Relaxed structures: Fm-3m Ag(110) on Cmcm KCuO2(010)

8 cells of Ag(110) on 4 of KCuO2(010), with [1-1-4] along [100]; the film is strained by +1.5% and −2.9% in the plane and +1.2% along its normal. The learned potential PET-MAD placed the film on the substrate, for up to three pairs of terminations. DFT then relaxed up to 6 Å on each side of the interface, with the rest of the substrate held and the rest of the film rigid, and the same atoms of each slab alone.

The interface (Ag64Cu32K32O64), relaxed in r2SCAN+rVV10:
192
Lattice="-8.6021 0 0 -4.301 -10.8126 0 0 0 48" pbc="T T F"
K -10.747 -9.461 7.296
K -6.446 -9.461 7.296
K -6.446 -4.054 7.296
K -2.145 -4.054 7.296
O -8.596 -10.785 8.211
O -4.295 -10.785 8.211
O -8.597 -8.136 8.213
O -4.296 -8.136 8.213
O -8.596 -5.379 8.211
O -4.295 -5.379 8.211
O -8.597 -2.729 8.213
O -4.296 -2.729 8.213
Cu -8.6 -6.757 9.393
Cu -4.299 -6.757 9.393
Cu -8.6 -1.351 9.393
Cu -4.299 -1.351 9.393
Cu -8.6 -9.461 9.464
Cu -4.299 -9.461 9.464
Cu -8.6 -4.055 9.464
Cu -4.299 -4.055 9.464
O -8.604 -8.08 10.644
O -4.303 -8.08 10.644
O -8.601 -5.436 10.645
O -4.3 -5.436 10.645
O -8.604 -2.674 10.644
O -4.303 -2.674 10.644
O -8.601 -0.03 10.645
O -4.3 -0.03 10.645
K -10.747 -6.76 11.73
K -6.446 -6.76 11.73
K -6.446 -1.354 11.73
K -2.145 -1.354 11.73
K -8.602 -9.461 12.895
K -4.301 -9.461 12.895
K -8.602 -4.055 12.895
K -4.301 -4.055 12.895
O -10.753 -10.787 13.986
O -6.452 -10.787 13.986
O -10.753 -8.135 13.986
O -6.452 -8.135 13.986
O -6.452 -5.381 13.986
O -2.15 -5.381 13.986
O -6.451 -2.729 13.986
O -2.151 -2.729 13.986
Cu -10.753 -9.461 15.239
Cu -6.452 -9.461 15.239
Cu -10.753 -6.758 15.179
Cu -6.452 -6.758 15.179
Cu -6.452 -4.055 15.239
Cu -2.15 -4.055 15.239
Cu -6.452 -1.352 15.179
Cu -2.15 -1.352 15.179
O -10.753 -8.084 16.433
O -6.452 -8.084 16.433
O -10.753 -5.432 16.433
O -6.452 -5.432 16.433
O -6.452 -2.678 16.433
O -2.151 -2.678 16.433
O -6.452 -0.025 16.433
O -2.151 -0.025 16.433
K -8.602 -6.758 17.523
K -4.301 -6.758 17.523
K -8.602 -1.352 17.523
K -4.301 -1.352 17.523
K -10.753 -9.461 18.691
K -6.452 -9.461 18.691
K -6.452 -4.055 18.691
K -2.15 -4.055 18.691
O -8.602 -10.787 19.781
O -4.301 -10.787 19.781
O -8.602 -8.135 19.781
O -4.301 -8.135 19.781
O -8.602 -5.381 19.781
O -4.301 -5.381 19.781
O -8.602 -2.729 19.781
O -4.301 -2.729 19.781
Cu -8.602 -9.461 21.034
Cu -4.301 -9.461 21.034
Cu -8.602 -6.758 20.975
Cu -4.301 -6.758 20.975
Cu -8.602 -4.055 21.034
Cu -4.301 -4.055 21.034
Cu -8.602 -1.352 20.975
Cu -4.301 -1.352 20.975
O -8.602 -8.084 22.228
O -4.301 -8.084 22.228
O -8.602 -5.432 22.228
O -4.301 -5.432 22.228
O -8.602 -2.678 22.228
O -4.301 -2.678 22.228
O -8.602 -0.025 22.228
O -4.301 -0.025 22.228
K -10.753 -6.758 23.318
K -6.452 -6.758 23.318
K -6.452 -1.352 23.318
K -2.15 -1.352 23.318
K -8.541 -9.465 24.448
K -8.631 -4.04 24.406
K -4.298 -9.45 24.51
K -4.338 -4.068 24.503
O -10.746 -10.746 25.534
O -6.566 -2.753 25.529
O -10.585 -8.126 25.553
O -10.621 -5.368 25.561
O -6.544 -5.412 25.593
O -2.231 -2.724 25.584
O -6.523 -10.747 25.656
O -6.406 -8.159 25.68
Cu -10.329 -6.754 26.736
Cu -6.572 -1.337 26.704
Cu -10.601 -9.445 26.792
Cu -6.591 -6.77 26.836
Cu -6.668 -4.054 26.788
Cu -2.011 -4.052 26.802
Cu -2.256 -1.351 26.797
Cu -6.531 -9.455 26.948
O -10.684 -10.783 28.008
O -10.421 -8.127 28.011
O -10.279 -5.38 28.002
O -6.675 -5.38 28.038
O -6.827 -2.687 27.984
O -2.111 -2.718 28.04
K -4.08 -6.66 28.148
O -2.443 -0.026 28.127
O -6.404 -8.09 28.169
K -4.495 -1.626 28.562
K -8.693 -0.853 28.569
K -8.566 -6.98 29.277
Ag -9.52 -3.882 29.686
Ag -6.734 -4.201 29.911
Ag -10.42 -9.718 30.206
Ag -5.599 -8.223 30.481
Ag -2.361 -0.05 30.492
Ag -6.962 -1.596 30.83
Ag -4.39 -5.506 30.878
Ag -3.254 -2.923 30.859
Ag -4.122 -10.249 31.879
Ag -11.571 -7.642 31.886
Ag -9.432 -2.171 31.939
Ag -7.968 -8.877 31.972
Ag -6.86 -6.153 32.026
Ag -4.617 -0.748 32.014
Ag -10.449 -4.979 32.05
Ag -5.638 -3.48 32.275
Ag -10.309 -9.586 33.41
Ag -5.446 -8.22 33.38
Ag -2.178 -0.117 33.389
Ag -9.195 -6.919 33.509
Ag -8.134 -4.159 33.49
Ag -4.293 -5.568 33.614
Ag -3.222 -2.808 33.601
Ag -7.079 -1.43 33.587
Ag -4.122 -10.221 34.941
Ag -7.831 -8.926 34.941
Ag -6.774 -6.213 34.949
Ag -11.6 -7.595 34.955
Ag -10.496 -4.863 34.986
Ag -5.697 -3.496 35.035
Ag -0.855 -2.127 34.973
Ag -4.615 -0.767 34.964
Ag -10.262 -9.58 36.441
Ag -5.423 -8.229 36.441
Ag -9.187 -6.877 36.441
Ag -4.348 -5.525 36.441
Ag -8.112 -4.174 36.441
Ag -3.273 -2.822 36.441
Ag -7.036 -1.471 36.441
Ag -2.198 -0.119 36.441
Ag -12.678 -10.25 37.887
Ag -7.84 -8.898 37.887
Ag -11.603 -7.547 37.887
Ag -6.764 -6.195 37.887
Ag -10.528 -4.843 37.887
Ag -5.689 -3.492 37.887
Ag -9.452 -2.14 37.887
Ag -4.614 -0.789 37.887
Ag -10.261 -9.576 39.389
Ag -5.422 -8.224 39.389
Ag -9.186 -6.873 39.389
Ag -4.347 -5.521 39.389
Ag -8.11 -4.17 39.389
Ag -3.272 -2.818 39.389
Ag -7.035 -1.466 39.389
Ag -2.197 -0.115 39.389
Ag -4.08 -10.252 40.742
Ag -7.843 -8.9 40.742
Ag -3.005 -7.549 40.742
Ag -6.768 -6.197 40.742
Ag -1.93 -4.846 40.742
Ag -5.693 -3.494 40.742
Ag -0.854 -2.143 40.742
Ag -4.618 -0.791 40.742

The strained slab of Fm-3m Ag(110) alone (Ag64), relaxed in r2SCAN+rVV10:
64
Lattice="-8.6021 0 0 -4.301 -10.8126 0 0 0 24" pbc="T T F"
Ag -10.246 -9.569 6.966
Ag -5.418 -8.216 6.965
Ag -9.176 -6.866 6.967
Ag -4.335 -5.512 6.965
Ag -8.102 -4.161 6.965
Ag -3.262 -2.809 6.965
Ag -7.024 -1.458 6.965
Ag -2.192 -0.104 6.966
Ag -12.669 -10.243 8.318
Ag -7.832 -8.891 8.327
Ag -11.596 -7.543 8.319
Ag -6.755 -6.187 8.321
Ag -10.519 -4.838 8.322
Ag -5.68 -3.486 8.321
Ag -9.443 -2.132 8.319
Ag -4.607 -0.785 8.325
Ag -10.251 -9.568 9.829
Ag -5.411 -8.218 9.828
Ag -9.176 -6.865 9.83
Ag -4.336 -5.516 9.829
Ag -8.101 -4.162 9.829
Ag -3.259 -2.813 9.83
Ag -7.027 -1.46 9.829
Ag -2.185 -0.109 9.83
Ag -12.67 -10.247 11.271
Ag -7.832 -8.896 11.272
Ag -11.596 -7.545 11.271
Ag -6.757 -6.193 11.27
Ag -10.52 -4.842 11.272
Ag -5.682 -3.49 11.272
Ag -9.445 -2.138 11.272
Ag -4.607 -0.787 11.27
Ag -10.253 -9.575 12.735
Ag -5.414 -8.223 12.735
Ag -9.177 -6.872 12.735
Ag -4.339 -5.52 12.735
Ag -8.102 -4.168 12.735
Ag -3.263 -2.817 12.735
Ag -7.027 -1.465 12.735
Ag -2.188 -0.114 12.735
Ag -12.669 -10.244 14.18
Ag -7.83 -8.893 14.18
Ag -11.593 -7.541 14.18
Ag -6.755 -6.19 14.18
Ag -10.518 -4.838 14.18
Ag -5.679 -3.487 14.18
Ag -9.443 -2.135 14.18
Ag -4.604 -0.783 14.18
Ag -10.251 -9.571 15.682
Ag -5.413 -8.219 15.682
Ag -9.176 -6.867 15.682
Ag -4.337 -5.516 15.682
Ag -8.101 -4.164 15.682
Ag -3.262 -2.813 15.682
Ag -7.026 -1.461 15.682
Ag -2.187 -0.11 15.682
Ag -12.673 -10.247 17.035
Ag -7.834 -8.895 17.035
Ag -11.597 -7.544 17.035
Ag -6.759 -6.192 17.035
Ag -10.522 -4.84 17.035
Ag -5.683 -3.489 17.035
Ag -9.447 -2.137 17.035
Ag -4.608 -0.786 17.035
